Relaxed structures: I4/m Ti5Se4(100) on F-43m SiGe(110)

2 cells of Ti5Se4(100) on 3 of SiGe(110), with [001] along [1-1-2]; the film is strained by −0.8% and −2.8% in the plane and +1.4% along its normal. The learned potential PET-MAD placed the film on the substrate, for up to three pairs of terminations. DFT then relaxed up to 6 Å on each side of the interface, with the rest of the substrate held and the rest of the film rigid, and the same atoms of each slab alone.

The interface (36 Ge, 6 H, 24 Se, 36 Si and 30 Ti atoms), relaxed in r2SCAN+rVV10:
132
Lattice="3.9106 5.5305 0 -7.8213 5.5305 0 0 0 53.76" pbc="T T F"
H 0.014 0.519 7.337
H -1.949 3.64 7.307
H 1.962 3.64 7.307
H -3.897 6.05 7.337
H 0.014 6.05 7.337
H -1.949 9.171 7.307
Si 0.007 1.399 8.544
Si -3.903 6.929 8.544
Si 0.007 6.929 8.544
Ge -1.948 2.748 8.56
Ge -5.858 8.278 8.56
Ge -1.948 8.278 8.56
Si -5.86 4.153 10.479
Si -1.95 4.153 10.479
Si 1.961 4.153 10.479
Ge -7.814 5.533 10.48
Ge -3.903 5.533 10.48
Ge 0.007 5.533 10.48
Si 0.003 1.384 12.432
Ge -1.952 2.767 12.434
Si -3.908 6.914 12.432
Si 0.003 6.914 12.432
Ge -5.862 8.297 12.434
Ge -1.952 8.297 12.434
Ge 0 0 14.388
Si -5.866 4.148 14.388
Si -1.955 4.148 14.388
Si 1.955 4.148 14.388
Ge -3.911 5.53 14.388
Ge 0 5.531 14.388
Si 0 1.383 16.343
Ge -1.955 2.765 16.343
Ge 1.955 2.765 16.343
Si -3.911 6.913 16.343
Si 0 6.913 16.343
Ge -1.955 8.296 16.343
Ge 0 0 18.299
Si -5.866 4.148 18.299
Si -1.955 4.148 18.299
Si 1.955 4.148 18.299
Ge -3.911 5.53 18.299
Ge 0 5.531 18.299
Si 0 1.383 20.254
Ge -1.955 2.765 20.254
Ge 1.955 2.765 20.254
Si -3.911 6.913 20.254
Si 0 6.913 20.254
Ge -1.955 8.296 20.254
Ge 0 0 22.209
Si -5.866 4.148 22.209
Si -1.955 4.148 22.209
Si 1.955 4.148 22.209
Ge -3.911 5.53 22.209
Ge 0 5.531 22.209
Si 0 1.383 24.165
Ge -1.955 2.765 24.165
Ge 1.955 2.765 24.165
Si -3.911 6.913 24.165
Si 0 6.913 24.165
Ge -1.955 8.296 24.165
Si -1.953 4.158 26.074
Ge -3.916 5.534 26.13
Ge 0.006 5.5 26.054
Si -1.974 9.688 26.139
Si 1.959 4.096 26.179
Ge 3.889 5.535 26.171
Ge -1.913 2.666 27.936
Si -0.046 7.034 27.886
Si -3.895 6.929 28.083
Ge -5.896 8.233 28.18
Ge -1.996 8.41 28.178
Si 0.011 1.246 28.253
Ge 0.151 5.242 29.374
Si -2.089 4.39 29.548
Si -5.884 4.184 30.246
Ge -3.967 5.787 30.201
Si 1.966 3.938 30.286
Ge 3.799 5.589 30.421
Se 0.213 6.595 31.504
Se -1.379 3.367 31.583
Ti -4.085 3.509 32.052
Ti -2.215 5.874 32.165
Ti -1.469 1.129 32.703
Ti 0.675 4.305 32.726
Se -2.221 8.136 33.461
Se -4.248 5.437 33.642
Ti -2.044 3.867 34.035
Ti -0.058 6.635 34.076
Se 0.162 2.318 34.461
Se 2.128 5.068 34.633
Ti -4.566 3.521 35.302
Ti -2.565 6.348 35.327
Ti -1.932 1.771 35.904
Ti -0.017 4.464 35.915
Se -6.468 4.916 36.313
Se -4.51 7.684 36.316
Se -2.476 4.164 36.682
Se -0.487 6.912 36.718
Ti 0.843 1.822 37.014
Ti 2.815 4.574 37.059
Ti -4.399 5.531 37.693
Ti -2.443 8.297 37.693
Se -1.254 1.228 38.386
Se 0.701 3.993 38.386
Ti -6.914 5.233 38.942
Ti -4.959 7.999 38.942
Se -4.754 3.71 39.498
Se -2.799 6.476 39.498
Ti 0.349 2.172 40.189
Ti 2.304 4.938 40.189
Ti -4.916 5.897 40.844
Ti -2.96 8.662 40.844
Se -1.581 3.536 41.174
Se 0.374 6.301 41.174
Se -7.367 5.554 41.575
Se -5.412 8.319 41.575
Ti -4.049 3.207 41.928
Ti -2.093 5.973 41.928
Ti -1.453 1.372 42.572
Ti 0.502 4.137 42.572
Se -4.234 5.412 43.289
Se -2.279 8.177 43.289
Ti -2.034 3.856 43.791
Ti -0.079 6.621 43.791
Se 0.134 2.324 44.404
Se 2.089 5.089 44.404
Ti -4.42 3.47 44.941
Ti -2.465 6.235 44.941
Ti -2.098 1.83 45.546
Ti -0.143 4.595 45.546
Se -2.485 4.176 46.478
Se -0.529 6.941 46.478

The strained slab of I4/m Ti5Se4(100) alone (24 Se and 30 Ti atoms), relaxed in r2SCAN+rVV10:
54
Lattice="3.9106 5.5305 0 -7.8213 5.5305 0 0 0 28.8" pbc="T T F"
Se -1.548 3.486 6.869
Se 0.405 6.253 6.868
Ti -3.917 3.088 7.732
Ti -1.962 5.851 7.732
Ti -1.552 1.413 8.396
Ti 0.404 4.181 8.396
Se -4.177 5.345 8.904
Se -2.222 8.11 8.903
Ti -2.008 3.811 9.509
Ti -0.053 6.577 9.509
Se 0.199 2.25 10.051
Se 2.155 5.015 10.052
Ti -4.574 3.551 10.74
Ti -2.618 6.317 10.741
Ti -1.958 1.702 11.381
Ti -0.003 4.467 11.381
Se -6.472 4.895 11.771
Se -4.517 7.66 11.771
Se -2.481 4.145 12.123
Se -0.525 6.911 12.123
Ti 0.849 1.79 12.508
Ti 2.804 4.555 12.509
Ti -4.401 5.506 13.152
Ti -2.446 8.271 13.152
Se -1.256 1.202 13.845
Se 0.699 3.967 13.845
Ti -6.916 5.208 14.4
Ti -4.961 7.973 14.4
Se -4.756 3.685 14.956
Se -2.801 6.45 14.956
Ti 0.347 2.147 15.647
Ti 2.302 4.912 15.647
Ti -4.918 5.871 16.302
Ti -2.963 8.636 16.302
Se -1.583 3.511 16.632
Se 0.372 6.276 16.632
Se -7.369 5.528 17.033
Se -5.414 8.293 17.033
Ti -4.051 3.182 17.386
Ti -2.096 5.947 17.386
Ti -1.456 1.346 18.03
Ti 0.5 4.112 18.03
Se -4.236 5.386 18.747
Se -2.281 8.151 18.747
Ti -2.037 3.83 19.249
Ti -0.081 6.596 19.249
Se 0.131 2.299 19.862
Se 2.086 5.064 19.862
Ti -4.423 3.445 20.398
Ti -2.467 6.21 20.398
Ti -2.1 1.804 21.004
Ti -0.145 4.569 21.004
Se -2.487 4.151 21.936
Se -0.532 6.916 21.936
